Relaxed surfaces of BaRuIrAs2 (I-4m2)

Miller indices refer to the conventional cell with roughly a = 4.1 Å, c = 12.4 Å. A slab's termination, or an adsorbate's site, needn't be the most stable one. Unless it was free, the lattice is the bulk crystal's, which may come from another functional.

A (001) slab (8 As, 4 Ba, 4 Ir and 4 Ru atoms), relaxed in r2SCAN:
20
Lattice="5.8242 0 0 0 5.8242 0 0 0 28.5207" pbc="T T F"
Ba 0 0 8.314
As 2.912 0 9.762
As 0 2.912 9.762
Ru 1.458 1.458 11.092
Ir 4.37 1.454 11.086
Ir 1.454 4.37 11.086
Ru 4.366 4.366 11.092
As 0 0 12.38
As 2.912 2.912 12.37
Ba 2.912 0 14.26
Ba 0 2.912 14.26
As 2.912 2.912 16.141
As 0 0 16.151
Ir 1.458 1.458 17.434
Ru 4.37 1.454 17.429
Ru 1.454 4.37 17.429
Ir 4.366 4.366 17.434
As 2.912 0 18.759
As 0 2.912 18.759
Ba 2.912 2.912 20.206

A (001) slab (4 As, 2 Ba, 2 Ir and 2 Ru atoms), relaxed in r2SCAN with the first 4 atoms held:
10
Lattice="4.1183 0 0 0 4.1183 0 0 0 26.6389" pbc="T T F"
Ba 0 0 12.379
As 2.059 2.059 14.26
Ir 2.059 0 15.559
Ru 0 2.059 15.559
As 0 0 7.959
Ru 2.059 0 9.255
Ir 0 2.059 9.265
As 2.059 2.059 10.531
As 0 0 16.881
Ba 2.059 2.059 18.401
